Relaxed structures from a DFT study of In on Hf's site in HfZrO4 (P-1)

They can include metastable forms and reference structures, such as a clean host or a free molecule. Learned potentials proposed many of the starting structures, and made any amorphous part.

A periodic cell (11 Hf, 1 In, 48 O and 12 Zr atoms, charge -1), relaxed in HSE06:
72
Lattice="-6.0065 5.1987 -5.2178 -6.0416 -5.2094 -5.2139 -3.3502 0.0228 10.493" pbc="T T T"
O -8.535 -0.878 -6.997
Zr -10.259 0.224 -6.731
Hf -7.355 -2.399 -6.291
Hf -7.34 2.821 -6.296
O -9.072 1.742 -6.004
O -10.933 -1.268 -5.311
O -6.317 -3.952 -5.127
O -11.377 1.276 -5.055
O -6.26 1.285 -5.088
O -8.114 -1.743 -4.388
O -8.078 3.481 -4.398
Hf -9.837 -2.819 -4.114
Hf -9.804 2.394 -4.102
Zr -12.051 -0.221 -3.663
Zr -6.919 -0.233 -3.683
O -8.629 0.876 -3.392
O -10.474 -1.347 -2.698
O -5.372 -1.327 -2.669
O -5.326 3.844 -2.715
O -10.934 1.346 -2.462
O -5.818 1.346 -2.478
O -5.88 -3.9 -2.411
O -12.782 -0.873 -1.763
O -7.669 -0.877 -1.771
O -2.514 -0.864 -1.791
O -7.639 4.328 -1.782
Zr -14.496 0.249 -1.459
Zr -9.373 0.223 -1.484
Zr -4.243 0.214 -1.511
Hf -6.471 -2.394 -1.066
Hf -6.454 2.823 -1.072
O -8.214 -3.457 -0.774
O -8.18 1.737 -0.776
O -3.065 1.748 -0.802
O -10.039 -1.266 -0.083
O -4.898 -1.266 -0.083
O -5.371 1.268 0.136
O -10.488 1.274 0.16
O -7.215 -1.733 0.844
O -7.191 3.467 0.835
O -12.337 -1.748 0.861
Hf -8.952 -2.804 1.129
Hf -8.931 2.4 1.125
Zr -0.867 -0.188 1.528
Zr -11.183 -0.203 1.58
Zr -6.032 -0.214 1.553
O -7.777 -4.343 1.813
O -7.75 0.882 1.832
O -2.622 0.872 1.814
O -12.886 0.828 1.881
O -9.581 -1.329 2.536
O -4.456 -1.339 2.523
O -9.566 3.872 2.542
O -10.064 -3.83 2.769
O -10.055 1.367 2.783
O -4.927 1.355 2.754
O -6.76 -0.848 3.457
Zr -8.49 0.24 3.748
Zr -3.339 0.231 3.724
Hf -5.578 -2.374 4.166
Hf -5.566 2.827 4.168
O -7.283 -3.465 4.385
O -7.297 1.75 4.459
O -3.964 -1.253 5.129
O -9.181 -1.2 5.144
O -9.109 3.955 5.162
O -4.479 1.28 5.368
O -6.235 -1.703 6.054
In -8.031 -2.754 6.357
Hf -8.036 2.406 6.367
Zr -5.131 -0.202 6.785
O -6.868 0.88 7.073

A periodic cell (11 Hf, 1 In, 48 O and 12 Zr atoms, net moment 1 μB), relaxed in HSE06:
72
Lattice="-6.0065 5.1987 -5.2178 -6.0416 -5.2094 -5.2139 -3.3502 0.0228 10.493" pbc="T T T"
O -8.544 -0.884 -7.04
Zr -10.301 0.175 -6.651
Hf -7.378 -2.401 -6.291
Hf -7.344 2.827 -6.304
O -9.084 1.724 -6.076
O -10.938 -1.285 -5.29
O -6.325 -3.942 -5.114
O -11.377 1.262 -5.05
O -6.255 1.304 -5.093
O -8.13 -1.731 -4.396
O -8.095 3.471 -4.416
Hf -9.839 -2.832 -4.101
Hf -9.825 2.405 -4.109
Zr -6.938 -0.213 -3.693
Zr -12.057 -0.229 -3.645
O -8.647 0.883 -3.408
O -10.477 -1.352 -2.684
O -5.388 -1.304 -2.68
O -5.296 3.884 -2.716
O -10.941 1.345 -2.453
O -5.821 1.371 -2.486
O -5.825 -3.906 -2.425
O -12.794 -0.893 -1.77
O -7.675 -0.881 -1.784
O -2.523 -0.858 -1.795
O -7.636 4.316 -1.796
Zr -14.506 0.239 -1.451
Zr -9.368 0.223 -1.493
Zr -4.25 0.22 -1.512
Hf -6.467 -2.39 -1.077
Hf -6.47 2.812 -1.064
O -8.193 -3.484 -0.771
O -8.181 1.732 -0.776
O -3.073 1.744 -0.791
O -10.014 -1.287 -0.076
O -4.9 -1.273 -0.092
O -5.376 1.261 0.141
O -10.476 1.251 0.162
O -7.208 -1.738 0.833
O -7.199 3.469 0.832
O -12.373 -1.629 0.851
Hf -8.922 -2.838 1.123
Hf -8.929 2.406 1.122
Zr -0.886 -0.195 1.524
Zr -11.033 -0.271 1.567
Zr -6.038 -0.218 1.552
O -7.767 -4.346 1.84
O -7.753 0.885 1.847
O -2.619 0.872 1.825
O -12.816 0.923 1.893
O -9.548 -1.351 2.535
O -4.46 -1.344 2.519
O -9.573 3.861 2.548
O -10.064 -3.838 2.775
O -10.07 1.349 2.776
O -4.927 1.35 2.762
O -6.765 -0.863 3.468
Zr -3.343 0.22 3.729
Zr -8.467 0.256 3.764
Hf -5.584 -2.385 4.18
Hf -5.557 2.831 4.168
O -7.276 -3.504 4.444
O -7.276 1.753 4.486
O -3.979 -1.262 5.13
O -9.21 -1.177 5.129
O -9.121 3.962 5.168
O -4.476 1.284 5.375
O -6.25 -1.721 6.078
In -8.101 -2.676 6.321
Hf -8.042 2.419 6.37
Zr -5.139 -0.203 6.788
O -6.854 0.914 7.08

A periodic cell (11 Hf, 1 In, 48 O and 12 Zr atoms, charge +3), relaxed in HSE06:
72
Lattice="-6.0065 5.1987 -5.2178 -6.0416 -5.2094 -5.2139 -3.3502 0.0228 10.493" pbc="T T T"
O -8.638 -0.859 -7.189
Zr -10.305 0.207 -6.621
Hf -7.465 -2.352 -6.369
Hf -7.219 2.695 -6.227
O -8.93 1.516 -5.852
O -10.984 -1.26 -5.32
O -6.422 -3.995 -5.211
O -11.365 1.302 -5.067
O -6.186 1.295 -5.064
O -8.192 3.667 -4.664
O -8.221 -1.65 -4.535
In -5.015 -2.778 -4.212
Hf -9.783 2.404 -4.161
Hf -9.852 -2.833 -4.125
Zr -12.08 -0.21 -3.671
Zr -6.999 -0.207 -3.731
O -8.543 1.039 -3.283
O -5.449 -1.313 -2.757
O -10.504 -1.341 -2.73
O -5.327 3.875 -2.716
O -5.793 -3.939 -2.46
O -10.916 1.327 -2.503
O -5.78 1.358 -2.476
O -2.794 -1.507 -2.146
O -7.725 -0.947 -1.863
O -7.748 4.204 -1.914
O -12.807 -0.878 -1.789
Zr -9.333 0.23 -1.494
Zr -4.37 0.212 -1.54
Zr -14.474 0.249 -1.438
Hf -6.487 -2.397 -1.104
Hf -6.501 2.832 -1.079
O -3.065 1.631 -0.853
O -8.132 -3.56 -0.728
O -8.164 1.693 -0.683
O -4.915 -1.266 -0.159
O -10.009 -1.252 -0.094
O -10.499 1.299 0.143
O -5.387 1.28 0.129
O -7.214 -1.662 0.778
O -12.349 -1.607 0.82
O -7.309 3.598 0.764
Hf -8.872 -2.77 1.093
Hf -8.923 2.404 1.147
Zr -11.036 -0.211 1.532
Zr -6.021 -0.193 1.54
Zr -0.908 -0.23 1.504
O -7.719 -4.219 1.948
O -7.69 0.94 1.888
O -2.574 0.967 1.867
O -12.594 1.611 2.024
O -9.592 -1.323 2.497
O -4.457 -1.342 2.479
O -9.613 3.942 2.622
O -10.089 -3.83 2.723
O -4.913 1.349 2.749
O -9.977 1.333 2.781
O -6.751 -0.919 3.508
Zr -3.346 0.237 3.681
Zr -8.401 0.239 3.765
Hf -5.545 -2.478 4.027
Hf -5.552 2.863 4.142
O -7.226 1.736 4.515
O -7.244 -3.442 4.603
O -9.257 -1.203 5.079
O -4.263 -1.266 5.196
O -9.068 3.916 5.199
O -4.416 1.324 5.345
Hf -7.965 2.434 6.385
Zr -4.974 -0.005 6.77
O -6.062 -2.266 7.146
O -6.807 0.751 7.059

A periodic cell (11 Hf, 1 In, 48 O and 12 Zr atoms, charge +2, net moment 1 μB), relaxed in HSE06:
72
Lattice="-6.0065 5.1987 -5.2178 -6.0416 -5.2094 -5.2139 -3.3502 0.0228 10.493" pbc="T T T"
O -8.606 -0.774 -7.164
Zr -10.332 0.146 -6.57
Hf -7.42 -2.356 -6.328
Hf -7.398 2.788 -6.29
O -9.111 1.714 -6.044
O -10.958 -1.273 -5.26
O -6.227 -3.879 -5.2
O -6.266 1.31 -5.09
O -11.401 1.273 -5.008
O -8.176 -1.635 -4.486
O -8.12 3.521 -4.429
Hf -9.832 -2.807 -4.088
In -4.857 -2.583 -4.056
Hf -9.822 2.421 -4.1
Zr -6.971 -0.165 -3.684
Zr -12.081 -0.203 -3.587
O -8.64 0.937 -3.364
O -10.518 -1.324 -2.67
O -5.282 3.909 -2.707
O -5.438 -1.222 -2.614
O -5.646 -3.864 -2.462
O -5.819 1.404 -2.471
O -10.933 1.373 -2.414
O -12.881 -0.958 -1.773
O -7.736 -0.948 -1.826
O -2.552 -0.882 -1.821
O -7.619 4.317 -1.842
Zr -14.666 0.128 -1.505
Zr -9.347 0.225 -1.482
Zr -4.257 0.241 -1.484
Hf -6.475 2.825 -1.056
Hf -6.469 -2.352 -1.025
O -3.067 1.769 -0.794
O -8.104 -3.561 -0.668
O -8.142 1.715 -0.733
O -12.943 1.165 -0.444
O -10.004 -1.289 -0.074
O -4.908 -1.259 -0.061
O -10.408 1.265 0.178
O -5.359 1.286 0.167
O -7.249 -1.661 0.803
O -12.963 0.702 0.791
O -7.25 3.579 0.815
O -12.315 -1.722 0.852
Hf -8.924 -2.841 1.141
Hf -8.88 2.394 1.15
Zr -10.993 -0.271 1.517
Zr -0.869 -0.199 1.516
Zr -6.029 -0.213 1.569
O -7.709 0.917 1.905
O -2.518 0.984 1.865
O -7.683 -4.15 2.094
O -9.573 -1.367 2.547
O -4.43 -1.313 2.54
O -9.6 3.869 2.548
O -10.135 -3.868 2.746
O -10.07 1.335 2.771
O -4.882 1.345 2.767
O -6.805 -0.997 3.464
Zr -3.3 0.254 3.728
Zr -8.464 0.257 3.778
Hf -5.443 -2.328 4.181
Hf -5.568 2.808 4.176
O -7.257 1.698 4.512
O -3.995 -1.256 5.14
O -9.219 -1.176 5.137
O -9.159 3.939 5.181
O -4.445 1.271 5.366
O -6.316 -1.813 6.036
Hf -8.04 2.42 6.378
Zr -5.208 -0.207 6.774
O -6.888 0.882 7.079

A periodic cell (11 Hf, 1 In, 48 O and 12 Zr atoms, charge +1), relaxed in DD-RSH-CAM:
72
Lattice="-6.0065 5.1987 -5.2178 -6.0416 -5.2094 -5.2139 -3.3502 0.0228 10.493" pbc="T T T"
O -8.629 -0.775 -7.182
Zr -10.339 0.149 -6.575
Hf -7.415 -2.361 -6.339
Hf -7.388 2.794 -6.293
O -9.102 1.702 -6.027
O -10.964 -1.278 -5.273
O -6.262 -3.898 -5.163
O -6.259 1.293 -5.088
O -11.383 1.265 -4.998
O -8.185 -1.625 -4.504
O -8.121 3.526 -4.439
Hf -9.821 -2.817 -4.089
In -4.802 -2.62 -4.079
Hf -9.818 2.413 -4.094
Zr -6.964 -0.187 -3.691
Zr -12.081 -0.215 -3.585
O -8.614 0.943 -3.348
O -10.518 -1.338 -2.688
O -5.302 3.896 -2.712
O -5.434 -1.249 -2.642
O -5.806 1.381 -2.464
O -5.68 -3.881 -2.424
O -10.906 1.361 -2.411
O -12.872 -0.996 -1.797
O -7.738 -0.961 -1.846
O -2.556 -0.897 -1.823
O -7.636 4.294 -1.85
Zr -9.349 0.227 -1.48
Zr -4.247 0.23 -1.49
Zr -14.579 0.163 -1.438
Hf -6.475 2.818 -1.059
Hf -6.479 -2.369 -1.038
O -3.058 1.751 -0.779
O -8.113 -3.568 -0.663
O -8.121 1.686 -0.716
O -12.99 1.337 -0.486
O -10.044 -1.273 -0.087
O -4.924 -1.271 -0.074
O -10.397 1.274 0.174
O -5.343 1.278 0.174
O -12.319 -1.771 0.841
O -7.265 -1.651 0.782
O -7.25 3.577 0.793
O -12.951 0.863 0.887
Hf -8.924 -2.832 1.154
Hf -8.89 2.401 1.154
Zr -11.097 -0.251 1.464
Zr -0.864 -0.198 1.516
Zr -6.038 -0.223 1.568
O -7.695 0.938 1.916
O -2.521 0.978 1.881
O -7.674 -4.165 2.08
O -9.624 -1.345 2.516
O -4.457 -1.32 2.531
O -9.587 3.887 2.56
O -10.077 -3.858 2.782
O -4.876 1.331 2.781
O -10.058 1.352 2.769
O -6.828 -1.002 3.418
Zr -3.298 0.237 3.736
Zr -8.482 0.243 3.755
Hf -5.494 -2.337 4.203
Hf -5.579 2.79 4.174
O -7.261 1.657 4.525
O -3.986 -1.267 5.132
O -9.222 -1.2 5.121
O -9.152 3.932 5.181
O -4.424 1.267 5.386
O -6.311 -1.677 6.014
Hf -8.028 2.402 6.381
Zr -5.173 -0.196 6.794
O -6.855 0.909 7.128

A periodic cell (11 Hf, 1 In, 48 O and 12 Zr atoms, charge -1), relaxed in DD-RSH-CAM:
72
Lattice="-6.0065 5.1987 -5.2178 -6.0416 -5.2094 -5.2139 -3.3502 0.0228 10.493" pbc="T T T"
O -8.551 -0.906 -7.022
Zr -10.253 0.223 -6.731
Hf -7.357 -2.4 -6.29
Hf -7.345 2.821 -6.297
O -9.057 1.718 -5.979
O -10.945 -1.272 -5.321
O -6.304 -3.949 -5.117
O -6.248 1.288 -5.079
O -11.364 1.279 -5.045
O -8.129 -1.72 -4.411
O -8.092 3.505 -4.422
Hf -9.832 -2.819 -4.112
Hf -9.8 2.394 -4.101
Zr -12.057 -0.222 -3.663
Zr -6.924 -0.234 -3.684
O -8.611 0.9 -3.368
O -10.489 -1.345 -2.707
O -5.385 -1.324 -2.68
O -5.341 3.847 -2.726
O -10.918 1.343 -2.452
O -5.802 1.344 -2.469
O -5.864 -3.906 -2.401
O -12.799 -0.898 -1.787
O -7.686 -0.901 -1.797
O -2.532 -0.889 -1.816
O -7.655 4.305 -1.807
Zr -14.489 0.25 -1.457
Zr -9.366 0.224 -1.484
Zr -4.238 0.214 -1.511
Hf -6.474 -2.394 -1.07
Hf -6.458 2.824 -1.074
O -8.165 1.714 -0.752
O -3.051 1.723 -0.777
O -8.199 -3.481 -0.75
O -10.051 -1.268 -0.093
O -4.911 -1.269 -0.093
O -5.358 1.27 0.146
O -10.475 1.277 0.171
O -12.352 -1.723 0.836
O -7.229 -1.709 0.818
O -7.205 3.491 0.81
Hf -8.947 -2.804 1.129
Hf -8.926 2.401 1.126
Zr -0.872 -0.187 1.527
Zr -11.189 -0.204 1.581
Zr -6.039 -0.215 1.552
O -7.759 -4.319 1.838
O -2.605 0.896 1.839
O -12.868 0.855 1.907
O -7.732 0.906 1.857
O -9.597 -1.327 2.527
O -4.473 -1.337 2.515
O -9.583 3.875 2.532
O -10.047 -3.832 2.778
O -10.039 1.365 2.792
O -4.911 1.351 2.763
O -6.778 -0.872 3.432
Zr -8.484 0.24 3.748
Zr -3.333 0.231 3.725
Hf -5.585 -2.375 4.168
Hf -5.571 2.827 4.166
O -7.269 -3.49 4.413
O -7.283 1.726 4.483
O -3.977 -1.256 5.119
O -9.193 -1.2 5.133
O -9.122 3.952 5.152
O -4.466 1.283 5.378
O -6.255 -1.675 6.03
In -8.029 -2.754 6.357
Hf -8.033 2.407 6.367
Zr -5.139 -0.202 6.784
O -6.85 0.906 7.098

A periodic cell (11 Hf, 1 In, 48 O and 12 Zr atoms, net moment 1 μB), relaxed in DD-RSH-CAM:
72
Lattice="-6.0065 5.1987 -5.2178 -6.0416 -5.2094 -5.2139 -3.3502 0.0228 10.493" pbc="T T T"
O -8.558 -0.907 -7.069
Zr -10.294 0.178 -6.651
Hf -7.39 -2.404 -6.293
Hf -7.356 2.822 -6.303
O -9.074 1.7 -6.047
O -10.948 -1.284 -5.301
O -6.315 -3.933 -5.104
O -6.239 1.31 -5.081
O -11.363 1.256 -5.04
O -8.147 -1.704 -4.422
O -8.105 3.497 -4.436
Hf -9.833 -2.834 -4.098
Hf -9.818 2.406 -4.112
Zr -6.948 -0.206 -3.694
Zr -12.064 -0.233 -3.641
O -8.631 0.91 -3.379
O -10.492 -1.35 -2.69
O -5.407 -1.298 -2.694
O -5.308 3.888 -2.72
O -5.803 1.369 -2.475
O -5.805 -3.908 -2.413
O -10.925 1.341 -2.444
O -12.811 -0.919 -1.792
O -7.693 -0.906 -1.81
O -2.541 -0.882 -1.817
O -7.651 4.292 -1.819
Zr -9.362 0.224 -1.493
Zr -4.244 0.217 -1.512
Zr -14.498 0.242 -1.446
Hf -6.471 -2.391 -1.08
Hf -6.476 2.811 -1.065
O -8.166 1.707 -0.751
O -3.062 1.719 -0.765
O -8.175 -3.513 -0.748
O -10.023 -1.291 -0.08
O -4.914 -1.278 -0.104
O -10.462 1.248 0.172
O -5.363 1.264 0.151
O -7.223 -1.716 0.808
O -12.375 -1.617 0.825
O -7.215 3.493 0.808
Hf -8.911 -2.848 1.124
Hf -8.927 2.406 1.124
Zr -6.045 -0.221 1.549
Zr -0.886 -0.191 1.526
Zr -11.038 -0.276 1.561
O -7.745 -4.323 1.869
O -7.737 0.908 1.871
O -2.598 0.898 1.852
O -12.8 0.959 1.902
O -9.564 -1.352 2.521
O -4.478 -1.342 2.508
O -9.59 3.861 2.541
O -10.047 -3.841 2.786
O -10.057 1.34 2.783
O -4.91 1.345 2.771
O -6.786 -0.888 3.44
Zr -3.336 0.216 3.73
Zr -8.462 0.261 3.763
Hf -5.593 -2.387 4.181
Hf -5.562 2.827 4.168
O -7.267 -3.524 4.472
O -7.261 1.729 4.51
O -3.993 -1.269 5.12
O -9.228 -1.175 5.116
O -9.135 3.962 5.16
O -4.459 1.282 5.384
O -6.273 -1.683 6.046
In -8.106 -2.659 6.311
Hf -8.029 2.425 6.374
Zr -5.146 -0.205 6.79
O -6.836 0.938 7.108

A periodic cell (11 Hf, 1 In, 48 O and 12 Zr atoms, charge +3), relaxed in DD-RSH-CAM:
72
Lattice="-6.0065 5.1987 -5.2178 -6.0416 -5.2094 -5.2139 -3.3502 0.0228 10.493" pbc="T T T"
O -8.646 -0.864 -7.198
Zr -10.299 0.209 -6.615
Hf -7.466 -2.351 -6.369
Hf -7.227 2.69 -6.231
O -8.929 1.512 -5.845
O -10.994 -1.256 -5.324
O -6.405 -3.996 -5.203
O -11.354 1.305 -5.061
O -6.182 1.294 -5.064
O -8.195 3.668 -4.676
O -8.222 -1.645 -4.543
In -5.008 -2.778 -4.2
Hf -9.781 2.407 -4.154
Hf -9.849 -2.831 -4.125
Zr -12.082 -0.208 -3.668
Zr -7.004 -0.208 -3.733
O -8.538 1.041 -3.276
O -5.461 -1.304 -2.759
O -10.518 -1.34 -2.736
O -5.345 3.882 -2.722
O -5.782 -3.935 -2.458
O -10.906 1.328 -2.49
O -5.767 1.36 -2.47
O -2.79 -1.542 -2.19
O -7.733 -0.953 -1.877
O -7.755 4.201 -1.927
O -12.82 -0.89 -1.804
Zr -9.327 0.232 -1.494
Zr -4.369 0.218 -1.537
Zr -14.468 0.249 -1.437
Hf -6.488 -2.391 -1.104
Hf -6.503 2.838 -1.082
O -3.061 1.63 -0.839
O -8.124 -3.563 -0.719
O -8.156 1.685 -0.673
O -4.92 -1.263 -0.166
O -10.021 -1.252 -0.1
O -10.483 1.296 0.15
O -5.375 1.282 0.133
O -12.354 -1.604 0.806
O -7.223 -1.644 0.761
O -7.314 3.612 0.75
Hf -8.864 -2.767 1.093
Hf -8.916 2.402 1.149
Zr -11.041 -0.215 1.531
Zr -6.023 -0.19 1.537
Zr -0.912 -0.231 1.498
O -7.678 0.952 1.906
O -2.567 0.974 1.879
O -7.705 -4.202 1.965
O -12.585 1.583 2.036
O -9.606 -1.32 2.488
O -4.473 -1.338 2.476
O -9.62 3.95 2.614
O -10.071 -3.83 2.73
O -9.966 1.339 2.781
O -4.9 1.347 2.757
O -6.765 -0.933 3.485
Zr -3.339 0.242 3.679
Zr -8.403 0.238 3.762
Hf -5.552 -2.481 4.034
Hf -5.559 2.864 4.139
O -7.217 1.716 4.534
O -7.238 -3.45 4.626
O -9.26 -1.208 5.077
O -4.283 -1.264 5.198
O -9.076 3.911 5.193
O -4.399 1.325 5.353
Hf -7.967 2.437 6.383
Zr -4.967 0.003 6.773
O -6.11 -2.291 7.126
O -6.79 0.765 7.087

A periodic cell (11 Hf, 1 In, 48 O and 12 Zr atoms, charge +2, net moment 1 μB), relaxed in DD-RSH-CAM:
72
Lattice="-6.0065 5.1987 -5.2178 -6.0416 -5.2094 -5.2139 -3.3502 0.0228 10.493" pbc="T T T"
O -8.614 -0.783 -7.176
Zr -10.331 0.141 -6.565
Hf -7.419 -2.362 -6.323
Hf -7.406 2.781 -6.285
O -9.1 1.69 -6.021
O -10.966 -1.279 -5.265
O -6.212 -3.878 -5.2
O -6.253 1.318 -5.08
O -11.388 1.268 -5.004
O -8.18 -1.624 -4.495
O -8.128 3.535 -4.443
Hf -9.824 -2.806 -4.084
In -4.87 -2.564 -4.061
Hf -9.823 2.421 -4.101
Zr -6.98 -0.159 -3.684
Zr -12.088 -0.207 -3.585
O -8.63 0.952 -3.343
O -10.53 -1.319 -2.673
O -5.294 3.919 -2.711
O -5.453 -1.212 -2.621
O -5.619 -3.856 -2.461
O -5.804 1.404 -2.464
O -10.924 1.373 -2.406
O -7.631 4.306 -1.857
O -12.892 -0.969 -1.789
O -7.746 -0.951 -1.835
O -2.566 -0.904 -1.839
Zr -14.668 0.118 -1.513
Zr -9.348 0.226 -1.477
Zr -4.252 0.239 -1.485
Hf -6.478 2.826 -1.06
Hf -6.475 -2.351 -1.027
O -3.055 1.751 -0.774
O -8.097 -3.569 -0.661
O -8.133 1.702 -0.716
O -12.946 1.186 -0.445
O -10.012 -1.291 -0.074
O -4.918 -1.263 -0.068
O -10.406 1.261 0.185
O -5.347 1.283 0.174
O -12.312 -1.717 0.844
O -7.252 -1.654 0.792
O -12.958 0.713 0.756
O -7.259 3.584 0.798
Hf -8.916 -2.849 1.141
Hf -8.883 2.39 1.149
Zr -10.992 -0.279 1.519
Zr -0.872 -0.201 1.517
Zr -6.031 -0.214 1.569
O -7.699 0.928 1.92
O -2.505 0.994 1.882
O -7.682 -4.156 2.101
O -9.587 -1.373 2.538
O -4.439 -1.308 2.536
O -9.613 3.868 2.547
O -10.127 -3.88 2.747
O -10.054 1.328 2.783
O -4.87 1.348 2.773
O -6.807 -0.997 3.448
Zr -3.294 0.26 3.729
Zr -8.457 0.256 3.783
Hf -5.441 -2.318 4.177
Hf -5.576 2.81 4.179
O -7.253 1.685 4.53
O -4.002 -1.255 5.135
O -9.231 -1.17 5.13
O -9.169 3.939 5.175
O -4.433 1.269 5.371
O -6.333 -1.797 6.016
Hf -8.028 2.427 6.386
Zr -5.216 -0.206 6.777
O -6.878 0.894 7.1

A periodic cell (12 Hf, 48 O and 12 Zr atoms), relaxed in HSE06:
72
Lattice="-6.0065 5.1987 -5.2178 -6.0416 -5.2094 -5.2139 -3.3502 0.0228 10.493" pbc="T T T"
O -8.56 -0.915 -7.043
Zr -10.255 0.213 -6.725
Hf -7.362 -2.394 -6.302
Hf -7.35 2.812 -6.305
O -9.057 1.698 -5.988
O -10.931 -1.276 -5.32
O -6.265 -3.936 -5.09
O -11.38 1.267 -5.068
O -6.253 1.269 -5.091
O -8.127 -1.701 -4.432
O -8.114 3.506 -4.428
Hf -9.831 -2.821 -4.106
Hf -9.816 2.385 -4.107
Zr -12.055 -0.22 -3.665
Zr -6.92 -0.228 -3.688
O -8.614 0.911 -3.365
O -10.483 -1.342 -2.702
O -5.35 -1.345 -2.722
O -5.334 3.857 -2.723
O -5.819 -3.862 -2.469
O -5.803 1.342 -2.468
O -10.937 1.348 -2.449
O -12.795 -0.889 -1.774
O -7.672 -0.91 -1.808
O -2.536 -0.907 -1.822
O -7.655 4.294 -1.805
Zr -14.497 0.227 -1.462
Zr -9.365 0.228 -1.483
Zr -4.228 0.219 -1.503
Hf -6.474 -2.386 -1.064
Hf -6.455 2.818 -1.064
O -3.028 1.7 -0.769
O -8.177 -3.501 -0.739
O -8.16 1.702 -0.744
O -10.036 -1.264 -0.079
O -4.908 -1.271 -0.103
O -5.355 1.275 0.149
O -10.492 1.283 0.163
O -12.361 -1.704 0.84
O -7.231 -1.701 0.814
O -7.212 3.502 0.817
Hf -8.939 -2.811 1.132
Hf -8.922 2.392 1.13
Zr -6.033 -0.215 1.547
Zr -0.899 -0.217 1.53
Zr -11.165 -0.213 1.57
O -7.747 -4.294 1.872
O -12.861 0.91 1.881
O -7.729 0.908 1.868
O -2.59 0.916 1.853
O -9.589 -1.336 2.54
O -4.459 -1.338 2.515
O -9.571 3.871 2.537
O -10.069 -3.853 2.784
O -10.051 1.355 2.783
O -4.915 1.35 2.765
O -6.776 -0.884 3.437
Zr -3.342 0.232 3.735
Zr -8.474 0.238 3.752
Hf -5.585 -2.372 4.174
Hf -5.563 2.83 4.172
O -7.293 -3.478 4.486
O -7.278 1.728 4.484
O -4.011 -1.26 5.138
O -9.147 -1.256 5.156
O -9.13 3.949 5.157
O -4.467 1.287 5.381
O -6.337 -1.693 6.05
Hf -8.048 -2.8 6.365
Hf -8.032 2.404 6.367
Zr -5.142 -0.207 6.787
O -6.84 0.919 7.102
